Relaxed structures: P4/mmm NbRu(101) on P4/nmm PbBrF(001)

4 cells of NbRu(101) on 3 of PbBrF(001), with [010] along [110]; the film is strained by −2.9% and −2.9% in the plane and +3.4% along its normal. The learned potential PET-MAD placed the film on the substrate, for up to three pairs of terminations. DFT then relaxed up to 6 Å on each side of the interface, with the rest of the substrate held and the rest of the film rigid, and the same atoms of each slab alone.

The interface (18 Br, 18 F, 24 Nb, 18 Pb and 24 Ru atoms), relaxed in r2SCAN+rVV10:
102
Lattice="4.1742 4.1742 0 -8.3485 4.1742 0 0 0 50.4" pbc="T T F"
Br -6.257 4.18 7.602
Br -2.083 4.18 7.602
Br 2.092 4.18 7.602
Pb -0.005 2.081 8.878
Pb -4.179 6.255 8.878
Pb -0.005 6.255 8.878
F 0.002 0.003 10.342
F -2.082 2.089 10.339
F -4.172 4.177 10.342
F 0.002 4.177 10.342
F -6.256 6.263 10.339
F -2.082 6.263 10.339
Pb -6.261 4.176 11.798
Pb -2.087 4.176 11.798
Pb 2.087 4.176 11.798
Br -4.174 2.087 13.01
Br 0 2.087 13.01
Br -4.174 6.261 13.01
Br -6.261 4.174 15.27
Br -2.087 4.174 15.27
Br 2.087 4.174 15.27
Pb -4.174 2.087 16.462
Pb 0 2.087 16.462
Pb -4.174 6.261 16.462
F 0 0 17.915
F -2.087 2.087 17.915
F 2.087 2.087 17.915
F -4.174 4.174 17.915
F 0 4.174 17.915
F -2.087 6.261 17.915
Pb -6.261 4.174 19.367
Pb -2.087 4.174 19.367
Pb 2.087 4.174 19.367
Br -4.174 2.087 20.559
Br 0 2.087 20.559
Br -4.174 6.261 20.559
Br -6.261 4.174 22.82
Br -2.087 4.174 22.82
Br 2.087 4.174 22.82
Pb 0.059 6.226 23.948
Pb -4.271 6.353 24.028
Pb 0.033 2.074 24.056
F -2.098 2.147 25.387
F -0.066 4.214 25.373
F -8.2 4.194 25.451
F -4.27 4.164 25.502
F -6.265 6.157 25.504
F -2.1 6.385 25.568
Pb -2.042 4.132 26.53
Pb -6.348 4.261 26.814
Br -0.418 2.745 28.618
Pb 3.166 3.957 28.692
Br -3.693 5.471 28.89
Br 0.125 6.145 28.957
Nb -2.088 2.145 30.926
Nb -0.039 4.173 30.942
Nb -3.218 7.333 31.049
Nb -5.302 5.261 31.101
Ru -4.865 2.742 31.317
Ru 2.523 3.71 31.316
Ru 0.509 1.54 31.416
Ru -2.614 4.673 31.374
Ru -1.11 3.163 33.411
Ru 0.982 5.25 33.378
Ru -4.254 6.304 33.437
Nb -0.593 0.564 33.492
Nb 1.485 2.652 33.504
Nb -3.699 3.667 33.453
Ru -6.31 4.18 33.462
Nb -1.612 5.755 33.452
Ru -2.649 4.709 35.638
Ru 0.488 1.576 35.665
Ru -4.727 2.613 35.652
Ru 2.581 3.657 35.683
Nb -2.119 2.083 35.864
Nb -0.031 4.175 35.873
Nb -5.242 5.202 35.871
Nb -3.154 7.293 35.879
Nb -0.191 0.154 38.121
Nb 1.896 2.241 38.121
Ru -0.713 2.763 38.121
Nb -3.321 3.284 38.121
Ru -5.93 3.806 38.121
Ru 1.374 4.85 38.121
Nb -1.234 5.371 38.121
Ru -3.843 5.893 38.121
Nb -1.408 1.386 40.414
Nb 0.679 3.473 40.414
Nb -4.539 4.517 40.414
Nb -2.451 6.604 40.414
Ru -1.905 3.968 40.638
Ru -7.123 5.011 40.638
Ru 0.182 6.055 40.638
Ru -5.036 7.098 40.638
Ru -0.35 2.411 42.607
Ru -5.568 3.454 42.607
Ru 1.737 4.498 42.607
Ru -3.481 5.542 42.607
Nb -2.966 2.948 42.857
Nb -0.878 5.036 42.857
Nb -6.096 6.079 42.857
Nb -4.009 8.166 42.857

The strained slab of P4/mmm NbRu(101) alone (24 Nb and 24 Ru atoms), relaxed in r2SCAN+rVV10:
48
Lattice="4.1742 4.1742 0 -8.3485 4.1742 0 0 0 25.6" pbc="T T F"
Nb -2.08 2.122 6.906
Nb 0.007 4.209 6.906
Nb -5.211 5.253 6.906
Nb -3.124 7.34 6.906
Ru 0.531 1.593 7.165
Ru -4.686 2.637 7.165
Ru 2.619 3.68 7.165
Ru -2.599 4.724 7.165
Nb -0.526 0.561 9.293
Nb 1.561 2.649 9.293
Ru -1.048 3.17 9.275
Nb -3.657 3.692 9.293
Ru -6.266 4.214 9.275
Ru 1.039 5.258 9.275
Nb -1.569 5.779 9.293
Ru -4.179 6.301 9.275
Ru 0.554 1.574 11.498
Ru -4.664 2.618 11.498
Ru 2.641 3.661 11.498
Ru -2.577 4.705 11.498
Nb -2.05 2.088 11.71
Nb 0.038 4.175 11.71
Nb -5.18 5.219 11.71
Nb -3.093 7.306 11.71
Nb -0.121 0.149 13.961
Nb 1.966 2.236 13.961
Ru -0.643 2.758 13.961
Nb -3.252 3.28 13.961
Ru -5.861 3.801 13.961
Ru 1.444 4.845 13.961
Nb -1.165 5.367 13.961
Ru -3.774 5.888 13.961
Nb -1.339 1.382 16.254
Nb 0.749 3.469 16.254
Nb -4.469 4.512 16.254
Nb -2.382 6.599 16.254
Ru -1.836 3.963 16.478
Ru -7.054 5.007 16.478
Ru 0.251 6.05 16.478
Ru -4.967 7.094 16.478
Ru -0.281 2.406 18.447
Ru -5.498 3.45 18.447
Ru 1.806 4.493 18.447
Ru -3.411 5.537 18.447
Nb -2.896 2.944 18.696
Nb -0.809 5.031 18.696
Nb -6.027 6.074 18.696
Nb -3.94 8.162 18.696
